Relaxed structures from a DFT study of these cases:
- a 2-atom Cu cluster on fluorinated α-Al2O3(0001), with 15.3 bridging F per nm²
- a single Cu adatom on fluorinated α-Al2O3(0001), with 15.3 bridging F per nm²
- a 3-atom Cu cluster on fluorinated α-Al2O3(0001), with 15.3 bridging F per nm²
- a 4-atom Cu cluster on fluorinated α-Al2O3(0001), with 15.3 bridging F per nm²
- a 5-atom Cu cluster on fluorinated α-Al2O3(0001), with 15.3 bridging F per nm²
- a 6-atom Cu cluster on fluorinated α-Al2O3(0001), with 15.3 bridging F per nm²

They can include metastable forms and reference structures, such as a clean host or a free molecule. Learned potentials proposed many of the starting structures, and made any amorphous part.

A slab (Al42Cu3F42O42, net moment 1 μB), relaxed in PBEsol with the first 28 atoms held:
129
Lattice="12.5758 0 0 -6.2879 10.891 0 0 0 24.8" pbc="T T F"
F 10.911 0.64 2
F 1.388 1.123 2
F 3.873 1.349 2
F 6.419 2.195 2
F 9.472 2.679 2
F -0.618 2.905 2
F 1.928 3.751 2
F 4.981 4.235 2
F 7.466 4.461 2
F -2.564 5.307 2
F 0.489 5.791 2
F 2.975 6.017 2
F 5.521 6.863 2
F -4.002 7.347 2
F -1.516 7.573 2
F 1.03 8.419 2
F 4.082 8.903 2
F 6.568 9.129 2
F -3.462 9.975 2
F -0.409 10.458 2
F 2.077 10.684 2
Al 5.39 1.037 2.824
Al 0.899 2.593 2.824
Al 8.984 4.149 2.824
Al 4.492 5.705 2.824
Al 0.001 7.261 2.824
Al -4.49 8.817 2.824
Al 3.594 10.373 2.824
Al 2.695 0.518 3.167
Al 10.78 2.074 3.167
Al 6.29 3.63 3.166
Al 1.797 5.187 3.166
Al -2.694 6.742 3.167
Al 5.391 8.298 3.167
Al 0.899 9.854 3.167
O 4.28 0.078 4.08
O 6.776 0.555 4.08
O 9.607 0.922 4.08
O -0.21 1.635 4.081
O 2.286 2.114 4.082
O 5.115 2.479 4.079
O 7.874 3.189 4.08
O 10.37 3.667 4.079
O 0.626 4.035 4.083
O 3.381 4.745 4.08
O 5.878 5.222 4.08
O 8.708 5.59 4.079
O -1.11 6.301 4.078
O 1.388 6.779 4.08
O 4.216 7.145 4.08
O 6.975 7.858 4.079
O -3.104 8.335 4.079
O -0.274 8.702 4.081
O 2.483 9.412 4.079
O 4.98 9.89 4.08
O -4.766 10.259 4.079
Al 0.001 0 4.904
Al 8.086 1.556 4.905
Al 3.597 3.112 4.898
Al -0.9 4.668 4.902
Al 7.188 6.224 4.904
Al 2.696 7.78 4.904
Al -1.797 9.335 4.905
Al 5.393 1.035 5.438
Al 0.9 2.593 5.441
Al 8.983 4.148 5.44
Al 4.495 5.705 5.437
Al -0.002 7.265 5.436
Al -4.49 8.815 5.439
Al 3.594 10.372 5.44
O 8.358 0.113 6.262
O 11.19 0.484 6.262
O 1.115 0.959 6.263
O 3.866 1.665 6.26
O 6.699 2.04 6.261
O 9.199 2.514 6.262
O -0.622 3.225 6.264
O 2.211 3.6 6.277
O 4.702 4.071 6.269
O 7.46 4.78 6.261
O -2.284 5.151 6.262
O 0.212 5.627 6.256
O 2.971 6.331 6.265
O 5.802 6.707 6.26
O 8.301 7.181 6.261
O -1.522 7.892 6.262
O 1.309 8.261 6.264
O 3.808 8.735 6.261
O 6.563 9.449 6.26
O -3.182 9.819 6.261
O -0.684 10.293 6.263
Al 2.692 0.512 7.193
Al 10.78 2.073 7.193
Al 6.294 3.629 7.192
Al 1.783 5.195 7.167
Al -2.694 6.742 7.192
Al 5.394 8.297 7.189
Al 0.898 9.855 7.194
Al 8.086 1.555 7.509
Al 3.603 3.091 7.496
Al -0.9 4.666 7.507
Al 7.189 6.224 7.508
Al 2.696 7.785 7.511
Al -1.795 9.334 7.508
Al 6.286 10.889 7.507
F 7.052 0.401 8.348
F 9.603 1.238 8.349
F -0.483 1.47 8.349
F 2.562 1.957 8.349
F 5.113 2.789 8.345
F 7.602 3.029 8.347
F 0.629 4.351 8.338
F 6.147 5.07 8.342
F 8.706 5.905 8.348
F -1.379 6.138 8.348
F 1.666 6.614 8.343
F 4.218 7.449 8.337
F 6.707 7.698 8.344
F -2.827 8.178 8.349
F -0.279 9.019 8.349
F 2.211 9.254 8.349
F 5.253 9.733 8.345
F -2.281 10.807 8.347
F -1.925 3.51 8.352
F 3.118 4.574 8.389
F -4.773 10.575 8.35
Cu 3.695 5.228 10.348
Cu 3.647 6.723 12.034
Cu 4.935 4.737 12.163

A slab (Al42Cu3F42O42, net moment 1 μB), relaxed in rev-vdW-DF2 with the first 28 atoms held:
129
Lattice="12.5758 0 0 -6.2879 10.891 0 0 0 24.8" pbc="T T F"
F 10.911 0.64 2
F 1.388 1.123 2
F 3.873 1.349 2
F 6.419 2.195 2
F 9.472 2.679 2
F -0.618 2.905 2
F 1.928 3.751 2
F 4.981 4.235 2
F 7.466 4.461 2
F -2.564 5.307 2
F 0.489 5.791 2
F 2.975 6.017 2
F 5.521 6.863 2
F -4.002 7.347 2
F -1.516 7.573 2
F 1.03 8.419 2
F 4.082 8.903 2
F 6.568 9.129 2
F -3.462 9.975 2
F -0.409 10.458 2
F 2.077 10.684 2
Al 5.39 1.037 2.824
Al 0.899 2.593 2.824
Al 8.984 4.149 2.824
Al 4.492 5.705 2.824
Al 0.001 7.261 2.824
Al -4.49 8.817 2.824
Al 3.594 10.373 2.824
Al 2.695 0.518 3.177
Al 10.78 2.074 3.177
Al 6.29 3.63 3.176
Al 1.797 5.187 3.175
Al -2.695 6.742 3.176
Al 5.391 8.298 3.176
Al 0.899 9.854 3.176
O 4.279 0.076 4.09
O 6.778 0.556 4.09
O 9.605 0.924 4.09
O -0.211 1.633 4.09
O 2.287 2.113 4.092
O 5.115 2.48 4.089
O 7.873 3.188 4.09
O 10.372 3.667 4.09
O 0.624 4.036 4.093
O 3.381 4.743 4.09
O 5.879 5.222 4.091
O 8.707 5.591 4.09
O -1.11 6.3 4.088
O 1.389 6.779 4.09
O 4.215 7.147 4.09
O 6.974 7.856 4.09
O -3.103 8.335 4.089
O -0.276 8.704 4.091
O 2.482 9.412 4.09
O 4.981 9.89 4.09
O -4.767 10.26 4.09
Al 0 -0.001 4.919
Al 8.086 1.556 4.92
Al 3.597 3.112 4.912
Al -0.899 4.668 4.917
Al 7.188 6.223 4.92
Al 2.696 7.781 4.918
Al -1.797 9.335 4.919
Al 5.393 1.035 5.457
Al 0.899 2.592 5.459
Al 8.983 4.148 5.458
Al 4.495 5.705 5.456
Al -0.002 7.265 5.454
Al -4.491 8.815 5.457
Al 3.593 10.373 5.458
O 8.359 0.111 6.285
O 11.19 0.485 6.285
O 1.115 0.96 6.286
O 3.866 1.664 6.282
O 6.697 2.04 6.285
O 9.2 2.514 6.286
O -0.622 3.224 6.287
O 2.209 3.6 6.296
O 4.705 4.071 6.289
O 7.461 4.779 6.285
O -2.285 5.151 6.285
O 0.211 5.629 6.279
O 2.971 6.33 6.287
O 5.801 6.707 6.284
O 8.302 7.182 6.285
O -1.523 7.891 6.285
O 1.308 8.262 6.287
O 3.809 8.737 6.284
O 6.563 9.447 6.284
O -3.183 9.819 6.285
O -0.682 10.293 6.285
Al 2.693 0.512 7.217
Al 10.78 2.073 7.218
Al 6.293 3.629 7.217
Al 1.783 5.194 7.19
Al -2.694 6.741 7.217
Al 5.393 8.297 7.215
Al 0.899 9.854 7.219
Al 8.086 1.555 7.541
Al 3.601 3.092 7.525
Al -0.9 4.666 7.539
Al 7.189 6.224 7.541
Al 2.696 7.784 7.541
Al -1.795 9.334 7.539
Al 6.286 10.89 7.54
F 7.039 0.405 8.378
F 9.605 1.225 8.378
F -0.472 1.48 8.379
F 2.55 1.962 8.378
F 5.114 2.779 8.375
F 7.612 3.037 8.378
F -1.939 3.515 8.382
F 0.63 4.341 8.37
F 3.131 4.583 8.406
F 6.137 5.073 8.373
F 8.707 5.893 8.378
F -1.369 6.147 8.377
F 1.656 6.617 8.372
F 4.218 7.441 8.368
F 6.714 7.704 8.377
F -2.84 8.183 8.379
F -0.277 9.004 8.378
F 2.221 9.261 8.379
F 5.241 9.738 8.376
F -4.77 10.561 8.379
F -2.271 10.815 8.377
Cu 3.664 5.199 10.465
Cu 3.593 6.742 12.143
Cu 4.922 4.702 12.297

A slab (Al42Cu4F42O42), relaxed in r2SCAN+rVV10 with the first 28 atoms held:
130
Lattice="12.5758 0 0 -6.2879 10.891 0 0 0 24.8" pbc="T T F"
F 10.911 0.64 2
F 1.388 1.123 2
F 3.873 1.349 2
F 6.419 2.195 2
F 9.472 2.679 2
F -0.618 2.905 2
F 1.928 3.751 2
F 4.981 4.235 2
F 7.466 4.461 2
F -2.564 5.307 2
F 0.489 5.791 2
F 2.975 6.017 2
F 5.521 6.863 2
F -4.002 7.347 2
F -1.516 7.573 2
F 1.03 8.419 2
F 4.082 8.903 2
F 6.568 9.129 2
F -3.462 9.975 2
F -0.409 10.458 2
F 2.077 10.684 2
Al 5.39 1.037 2.824
Al 0.899 2.593 2.824
Al 8.984 4.149 2.824
Al 4.492 5.705 2.824
Al 0.001 7.261 2.824
Al -4.49 8.817 2.824
Al 3.594 10.373 2.824
Al 6.289 3.63 3.15
Al 1.797 5.186 3.15
Al -2.694 6.742 3.15
Al 5.39 8.298 3.15
Al 2.696 0.519 3.15
Al 10.78 2.074 3.15
Al 0.899 9.854 3.15
O 4.28 0.077 4.065
O 6.778 0.557 4.066
O 9.605 0.924 4.066
O -0.211 1.633 4.066
O 2.286 2.112 4.066
O 5.114 2.479 4.065
O 7.873 3.189 4.066
O 10.371 3.668 4.066
O 0.622 4.035 4.066
O 3.382 4.744 4.066
O 5.879 5.223 4.065
O 8.707 5.591 4.066
O -1.109 6.3 4.066
O 1.388 6.779 4.066
O 4.215 7.146 4.066
O 6.975 7.856 4.065
O -3.103 8.335 4.065
O -0.276 8.703 4.065
O 2.483 9.412 4.065
O 4.981 9.892 4.066
O -4.767 10.259 4.066
Al 0.001 0.001 4.883
Al 8.085 1.557 4.881
Al 3.594 3.111 4.881
Al -0.897 4.668 4.88
Al 7.187 6.223 4.879
Al 2.695 7.78 4.88
Al -1.795 9.336 4.88
Al 5.391 1.038 5.424
Al 0.899 2.593 5.425
Al 8.984 4.149 5.425
Al 4.491 5.703 5.423
Al 0 7.26 5.425
Al -4.489 8.817 5.424
Al 3.594 10.373 5.425
O 8.362 0.113 6.241
O 11.19 0.483 6.241
O 1.112 0.962 6.242
O 3.871 1.669 6.241
O 6.698 2.038 6.242
O 9.197 2.518 6.24
O -0.621 3.226 6.241
O 2.206 3.594 6.242
O 4.705 4.072 6.242
O 7.463 4.781 6.242
O -2.285 5.151 6.242
O 0.214 5.629 6.242
O 2.973 6.336 6.244
O 5.798 6.704 6.24
O 8.298 7.185 6.242
O -1.52 7.892 6.242
O 1.307 8.261 6.241
O 3.805 8.737 6.238
O 6.566 9.448 6.239
O -3.181 9.817 6.239
O -0.684 10.296 6.241
Al 2.697 0.519 7.162
Al 10.781 2.075 7.164
Al 6.289 3.63 7.165
Al 1.797 5.186 7.166
Al -2.694 6.743 7.166
Al 5.39 8.296 7.15
Al 0.898 9.855 7.163
Al 0.002 0 7.482
Al 8.086 1.556 7.477
Al 3.594 3.111 7.476
Al -0.898 4.668 7.476
Al 7.187 6.223 7.475
Al 2.694 7.78 7.475
Al -1.796 9.335 7.476
F 7.055 0.402 8.312
F 9.602 1.243 8.307
F -0.483 1.472 8.313
F 2.563 1.956 8.311
F 5.109 2.797 8.312
F 7.6 3.026 8.311
F -1.926 3.514 8.313
F 0.617 4.353 8.312
F 3.109 4.58 8.313
F 6.156 5.071 8.311
F 8.701 5.91 8.313
F -1.383 6.137 8.312
F 1.667 6.624 8.313
F 4.21 7.47 8.319
F 6.695 7.693 8.309
F -2.827 8.182 8.312
F -0.281 9.021 8.311
F 2.209 9.25 8.308
F 5.24 9.732 8.287
F -4.765 10.567 8.301
F -2.278 10.806 8.31
Cu 4.956 9.153 10.981
Cu 3.059 10.502 11.177
Cu -5.447 9.961 11.3
Cu 11.517 0.41 11.497

A slab (Al42Cu4F42O42), relaxed in r2SCAN+rVV10 with the first 28 atoms held:
130
Lattice="12.5758 0 0 -6.2879 10.891 0 0 0 24.8" pbc="T T F"
F 10.911 0.64 2
F 1.388 1.123 2
F 3.873 1.349 2
F 6.419 2.195 2
F 9.472 2.679 2
F -0.618 2.905 2
F 1.928 3.751 2
F 4.981 4.235 2
F 7.466 4.461 2
F -2.564 5.307 2
F 0.489 5.791 2
F 2.975 6.017 2
F 5.521 6.863 2
F -4.002 7.347 2
F -1.516 7.573 2
F 1.03 8.419 2
F 4.082 8.903 2
F 6.568 9.129 2
F -3.462 9.975 2
F -0.409 10.458 2
F 2.077 10.684 2
Al 5.39 1.037 2.824
Al 0.899 2.593 2.824
Al 8.984 4.149 2.824
Al 4.492 5.705 2.824
Al 0.001 7.261 2.824
Al -4.49 8.817 2.824
Al 3.594 10.373 2.824
Al 5.39 8.299 3.15
Al 2.695 0.518 3.151
Al 10.781 2.075 3.15
Al 6.289 3.631 3.15
Al 1.797 5.186 3.15
Al -2.694 6.742 3.15
Al 0.899 9.853 3.151
O 4.281 0.077 4.066
O 6.778 0.557 4.067
O 9.606 0.923 4.065
O -0.211 1.632 4.066
O 2.286 2.112 4.066
O 5.115 2.479 4.068
O 7.873 3.188 4.067
O 10.37 3.667 4.067
O 0.622 4.035 4.066
O 3.381 4.744 4.065
O 5.88 5.224 4.066
O 8.706 5.59 4.066
O -1.11 6.3 4.066
O 1.388 6.78 4.066
O 4.215 7.147 4.066
O 6.974 7.857 4.065
O -3.103 8.336 4.066
O -0.276 8.703 4.065
O 2.484 9.412 4.066
O 4.981 9.892 4.066
O -4.767 10.258 4.066
Al 0.001 0 4.883
Al 8.088 1.555 4.877
Al 3.592 3.111 4.881
Al -0.897 4.668 4.884
Al 7.187 6.226 4.88
Al 2.695 7.779 4.883
Al -1.795 9.335 4.882
Al 5.39 1.036 5.426
Al 0.898 2.593 5.426
Al 8.985 4.148 5.424
Al 4.489 5.708 5.423
Al 0.001 7.259 5.425
Al -4.491 8.818 5.425
Al 3.596 10.37 5.425
O 8.361 0.11 6.239
O 11.188 0.482 6.243
O 1.112 0.96 6.242
O 3.871 1.67 6.243
O 6.7 2.041 6.25
O 9.195 2.514 6.244
O -0.622 3.224 6.243
O 2.206 3.593 6.243
O 4.701 4.074 6.236
O 7.463 4.777 6.241
O -2.284 5.149 6.24
O 0.214 5.627 6.242
O 2.97 6.336 6.241
O 5.799 6.703 6.243
O 8.298 7.183 6.238
O -1.519 7.894 6.239
O 1.307 8.26 6.241
O 3.807 8.739 6.242
O 6.564 9.448 6.242
O -3.183 9.818 6.242
O -0.684 10.296 6.242
Al 6.276 3.637 7.141
Al 2.695 0.518 7.168
Al 10.783 2.074 7.168
Al 1.796 5.185 7.168
Al -2.691 6.744 7.159
Al 5.39 8.298 7.168
Al 0.896 9.848 7.167
Al 8.09 1.538 7.469
Al 3.592 3.111 7.481
Al -0.898 4.667 7.482
Al 7.187 6.226 7.478
Al 2.696 7.778 7.479
Al -1.798 9.335 7.48
Al -6.287 10.89 7.48
F 7.05 0.4 8.307
F 9.599 1.24 8.314
F -0.483 1.47 8.313
F 2.565 1.956 8.314
F 5.12 2.799 8.303
F 7.615 3.028 8.323
F -1.934 3.512 8.31
F 0.618 4.351 8.312
F 3.112 4.582 8.311
F 6.165 5.057 8.312
F 8.708 5.905 8.299
F -1.381 6.141 8.31
F 1.664 6.624 8.312
F 4.212 7.462 8.312
F 6.703 7.693 8.313
F -2.829 8.179 8.309
F -0.282 9.016 8.312
F 2.211 9.249 8.31
F 5.256 9.736 8.312
F -4.771 10.574 8.312
F -2.28 10.806 8.312
Cu 7.872 3.394 10.46
Cu 9.012 5.297 11.253
Cu 7.072 1.738 11.91
Cu 8.188 3.642 12.647

A slab (Al42Cu4F42O42), relaxed in r2SCAN+rVV10 with the first 28 atoms held:
130
Lattice="12.5758 0 0 -6.2879 10.891 0 0 0 24.8" pbc="T T F"
F 10.911 0.64 2
F 1.388 1.123 2
F 3.873 1.349 2
F 6.419 2.195 2
F 9.472 2.679 2
F -0.618 2.905 2
F 1.928 3.751 2
F 4.981 4.235 2
F 7.466 4.461 2
F -2.564 5.307 2
F 0.489 5.791 2
F 2.975 6.017 2
F 5.521 6.863 2
F -4.002 7.347 2
F -1.516 7.573 2
F 1.03 8.419 2
F 4.082 8.903 2
F 6.568 9.129 2
F -3.462 9.975 2
F -0.409 10.458 2
F 2.077 10.684 2
Al 5.39 1.037 2.824
Al 0.899 2.593 2.824
Al 8.984 4.149 2.824
Al 4.492 5.705 2.824
Al 0.001 7.261 2.824
Al -4.49 8.817 2.824
Al 3.594 10.373 2.824
Al 2.696 0.519 3.151
Al 10.78 2.075 3.151
Al 6.289 3.63 3.151
Al 1.797 5.186 3.151
Al -2.694 6.742 3.151
Al 5.391 8.298 3.151
Al 0.899 9.854 3.151
O 4.28 0.076 4.065
O 6.779 0.557 4.065
O 9.604 0.924 4.065
O -0.211 1.631 4.064
O 2.287 2.113 4.065
O 5.112 2.48 4.065
O 7.874 3.187 4.065
O 10.372 3.668 4.065
O 0.621 4.036 4.064
O 3.382 4.744 4.064
O 5.88 5.225 4.065
O 8.706 5.592 4.064
O -1.109 6.299 4.065
O 1.389 6.78 4.065
O 4.214 7.147 4.065
O 6.975 7.855 4.064
O -3.102 8.336 4.064
O -0.277 8.703 4.064
O 2.484 9.411 4.065
O 4.982 9.892 4.064
O -4.768 10.259 4.065
Al 0.001 0 4.881
Al 8.085 1.556 4.884
Al 3.594 3.112 4.88
Al -0.897 4.667 4.882
Al 7.187 6.224 4.881
Al 2.695 7.78 4.881
Al -1.796 9.335 4.881
Al 5.391 1.037 5.424
Al 0.9 2.593 5.424
Al 8.984 4.149 5.424
Al 4.491 5.707 5.424
Al 0.001 7.26 5.424
Al -4.491 8.817 5.424
Al 3.594 10.373 5.425
O 8.363 0.113 6.243
O 11.191 0.482 6.239
O 1.113 0.962 6.243
O 3.872 1.669 6.243
O 6.697 2.038 6.241
O 9.195 2.517 6.242
O -0.62 3.225 6.241
O 2.206 3.594 6.243
O 4.704 4.074 6.24
O 7.463 4.783 6.239
O -2.285 5.149 6.242
O 0.213 5.629 6.243
O 2.973 6.337 6.243
O 5.798 6.705 6.243
O 8.298 7.185 6.241
O -1.519 7.892 6.241
O 1.307 8.261 6.241
O 3.807 8.741 6.243
O 6.566 9.448 6.242
O -3.184 9.817 6.242
O -0.686 10.295 6.24
Al 2.696 0.518 7.163
Al 10.781 2.073 7.157
Al 6.287 3.633 7.152
Al 1.797 5.187 7.163
Al -2.693 6.743 7.16
Al 5.39 8.299 7.164
Al 0.898 9.853 7.159
Al 0.002 -0.001 7.475
Al 8.086 1.554 7.485
Al 3.594 3.112 7.476
Al -0.898 4.667 7.478
Al 7.186 6.225 7.476
Al 2.695 7.781 7.477
Al -1.796 9.335 7.476
F 7.043 0.399 8.301
F 9.609 1.233 8.3
F -0.483 1.469 8.31
F 2.566 1.957 8.311
F 5.111 2.803 8.312
F 7.601 3.039 8.295
F -1.925 3.506 8.307
F 0.618 4.354 8.311
F 3.108 4.58 8.312
F 6.157 5.068 8.311
F 8.703 5.911 8.305
F -1.384 6.137 8.311
F 1.668 6.624 8.311
F 4.21 7.467 8.311
F 6.7 7.692 8.312
F -2.825 8.18 8.31
F -0.281 9.02 8.309
F 2.207 9.25 8.31
F 5.26 9.737 8.31
F -4.772 10.579 8.311
F -2.281 10.804 8.31
Cu 7.509 3.302 11.12
Cu 9.229 4.88 11.204
Cu 7.883 1.005 11.321
Cu 9.6 2.584 11.369

A slab (Al42Cu4F42O42), relaxed in r2SCAN+rVV10 with the first 28 atoms held:
130
Lattice="12.5758 0 0 -6.2879 10.891 0 0 0 24.8" pbc="T T F"
F 10.911 0.64 2
F 1.388 1.123 2
F 3.873 1.349 2
F 6.419 2.195 2
F 9.472 2.679 2
F -0.618 2.905 2
F 1.928 3.751 2
F 4.981 4.235 2
F 7.466 4.461 2
F -2.564 5.307 2
F 0.489 5.791 2
F 2.975 6.017 2
F 5.521 6.863 2
F -4.002 7.347 2
F -1.516 7.573 2
F 1.03 8.419 2
F 4.082 8.903 2
F 6.568 9.129 2
F -3.462 9.975 2
F -0.409 10.458 2
F 2.077 10.684 2
Al 5.39 1.037 2.824
Al 0.899 2.593 2.824
Al 8.984 4.149 2.824
Al 4.492 5.705 2.824
Al 0.001 7.261 2.824
Al -4.49 8.817 2.824
Al 3.594 10.373 2.824
Al 2.696 0.519 3.151
Al 10.78 2.075 3.151
Al 6.289 3.63 3.151
Al 1.797 5.186 3.151
Al -2.694 6.742 3.151
Al 5.39 8.298 3.151
Al 0.899 9.854 3.151
O 4.28 0.076 4.064
O 6.778 0.557 4.064
O 9.604 0.924 4.064
O -0.211 1.631 4.065
O 2.287 2.112 4.065
O 5.113 2.48 4.065
O 7.873 3.188 4.065
O 10.372 3.668 4.065
O 0.621 4.035 4.065
O 3.382 4.743 4.065
O 5.88 5.224 4.065
O 8.705 5.591 4.064
O -1.109 6.299 4.065
O 1.389 6.78 4.065
O 4.215 7.147 4.065
O 6.975 7.855 4.064
O -3.103 8.337 4.064
O -0.277 8.703 4.064
O 2.484 9.411 4.065
O 4.982 9.892 4.065
O -4.768 10.259 4.065
Al 0.001 0 4.881
Al 8.085 1.556 4.881
Al 3.594 3.111 4.88
Al -0.898 4.668 4.884
Al 7.187 6.224 4.88
Al 2.696 7.779 4.881
Al -1.795 9.335 4.881
Al 5.391 1.038 5.424
Al 0.898 2.593 5.424
Al 8.983 4.149 5.424
Al 4.493 5.705 5.424
Al 0.001 7.261 5.425
Al -4.491 8.818 5.424
Al 3.594 10.372 5.424
O 8.361 0.112 6.241
O 11.189 0.482 6.241
O 1.111 0.962 6.242
O 3.871 1.669 6.242
O 6.697 2.038 6.242
O 9.195 2.515 6.239
O -0.62 3.225 6.244
O 2.207 3.593 6.24
O 4.706 4.073 6.242
O 7.465 4.781 6.243
O -2.286 5.149 6.24
O 0.214 5.628 6.242
O 2.974 6.336 6.24
O 5.799 6.706 6.242
O 8.297 7.185 6.24
O -1.52 7.896 6.239
O 1.308 8.261 6.242
O 3.806 8.741 6.242
O 6.566 9.449 6.242
O -3.185 9.818 6.243
O -0.685 10.297 6.241
Al 2.695 0.519 7.163
Al 10.779 2.073 7.16
Al 6.289 3.631 7.163
Al 1.799 5.186 7.154
Al -2.695 6.744 7.155
Al 5.39 8.298 7.163
Al 0.899 9.855 7.161
Al 0 0.001 7.477
Al 8.085 1.556 7.476
Al 3.595 3.111 7.475
Al -0.9 4.668 7.484
Al 7.187 6.223 7.476
Al 2.695 7.779 7.477
Al -1.797 9.336 7.477
F 7.056 0.401 8.31
F 9.6 1.241 8.31
F -0.487 1.471 8.31
F 2.565 1.958 8.31
F 5.109 2.798 8.31
F 7.6 3.024 8.31
F -1.941 3.511 8.299
F 0.623 4.351 8.308
F 3.106 4.579 8.312
F 6.16 5.068 8.312
F 8.704 5.913 8.31
F -1.38 6.153 8.29
F 1.669 6.618 8.307
F 4.211 7.466 8.311
F 6.701 7.692 8.311
F -2.829 8.182 8.31
F -0.279 9.023 8.305
F 2.21 9.248 8.311
F 5.261 9.735 8.311
F -4.773 10.579 8.311
F -2.283 10.805 8.311
Cu 0.367 5.608 11.16
Cu 0.228 7.939 11.202
Cu -1.507 4.222 11.312
Cu -1.642 6.551 11.33

A slab (Al42Cu4F42O42), relaxed in r2SCAN+rVV10 with the first 28 atoms held:
130
Lattice="12.5758 0 0 -6.2879 10.891 0 0 0 24.8" pbc="T T F"
F 10.911 0.64 2
F 1.388 1.123 2
F 3.873 1.349 2
F 6.419 2.195 2
F 9.472 2.679 2
F -0.618 2.905 2
F 1.928 3.751 2
F 4.981 4.235 2
F 7.466 4.461 2
F -2.564 5.307 2
F 0.489 5.791 2
F 2.975 6.017 2
F 5.521 6.863 2
F -4.002 7.347 2
F -1.516 7.573 2
F 1.03 8.419 2
F 4.082 8.903 2
F 6.568 9.129 2
F -3.462 9.975 2
F -0.409 10.458 2
F 2.077 10.684 2
Al 5.39 1.037 2.824
Al 0.899 2.593 2.824
Al 8.984 4.149 2.824
Al 4.492 5.705 2.824
Al 0.001 7.261 2.824
Al -4.49 8.817 2.824
Al 3.594 10.373 2.824
Al 2.695 0.519 3.152
Al 10.78 2.075 3.153
Al 6.289 3.631 3.152
Al 1.797 5.186 3.152
Al -2.694 6.742 3.153
Al 5.392 8.298 3.151
Al 0.899 9.854 3.152
O 4.279 0.077 4.064
O 6.779 0.556 4.065
O 9.604 0.923 4.066
O -0.211 1.632 4.065
O 2.286 2.112 4.065
O 5.113 2.48 4.066
O 7.873 3.188 4.065
O 10.371 3.667 4.066
O 0.622 4.036 4.065
O 3.382 4.744 4.065
O 5.88 5.224 4.065
O 8.707 5.591 4.066
O -1.109 6.3 4.066
O 1.388 6.781 4.067
O 4.216 7.148 4.065
O 6.976 7.855 4.065
O -3.102 8.335 4.065
O -0.275 8.703 4.068
O 2.483 9.411 4.066
O 4.981 9.891 4.066
O -4.768 10.259 4.065
Al 0.002 0 4.883
Al 8.085 1.558 4.882
Al 3.592 3.112 4.882
Al -0.898 4.667 4.882
Al 7.188 6.223 4.882
Al 2.698 7.779 4.877
Al -1.798 9.336 4.88
Al 5.388 1.042 5.423
Al 0.899 2.592 5.426
Al 8.983 4.149 5.427
Al 4.494 5.703 5.425
Al 0 7.26 5.427
Al -4.49 8.816 5.426
Al 3.597 10.373 5.424
O 8.362 0.108 6.241
O 11.191 0.482 6.238
O 1.113 0.96 6.241
O 3.869 1.669 6.241
O 6.698 2.037 6.241
O 9.197 2.515 6.241
O -0.621 3.225 6.24
O 2.206 3.594 6.241
O 4.705 4.072 6.241
O 7.463 4.78 6.242
O -2.285 5.149 6.241
O 0.215 5.629 6.242
O 2.97 6.334 6.238
O 5.801 6.706 6.239
O 8.3 7.183 6.241
O -1.519 7.892 6.242
O 3.804 8.74 6.246
O 6.565 9.447 6.24
O -3.184 9.816 6.241
O -0.69 10.297 6.233
O 1.311 8.265 6.252
Al 0.883 9.861 7.136
Al 2.695 0.518 7.165
Al 10.783 2.073 7.162
Al 6.289 3.63 7.165
Al 1.795 5.182 7.165
Al -2.694 6.74 7.165
Al 5.396 8.297 7.162
Al 0.002 0 7.48
Al 8.086 1.558 7.482
Al 3.594 3.111 7.479
Al -0.9 4.665 7.479
Al 7.188 6.223 7.479
Al 2.703 7.764 7.471
Al -1.799 9.333 7.479
F 7.044 0.394 8.291
F 9.606 1.227 8.298
F -0.483 1.47 8.308
F 2.564 1.956 8.31
F 5.11 2.796 8.31
F 7.6 3.025 8.312
F -1.931 3.509 8.307
F 0.616 4.352 8.31
F 3.108 4.581 8.309
F 6.156 5.069 8.309
F 8.703 5.907 8.309
F -1.382 6.136 8.31
F 1.667 6.626 8.31
F 4.217 7.449 8.298
F 6.705 7.694 8.308
F -2.824 8.178 8.312
F -0.272 9.022 8.3
F 2.219 9.251 8.332
F 5.25 9.736 8.302
F -4.771 10.574 8.309
F -2.278 10.804 8.308
Cu 2.71 9.829 10.385
Cu 4.239 8.386 11.437
Cu 8.124 0.81 11.498
Cu 3.382 10.272 12.46
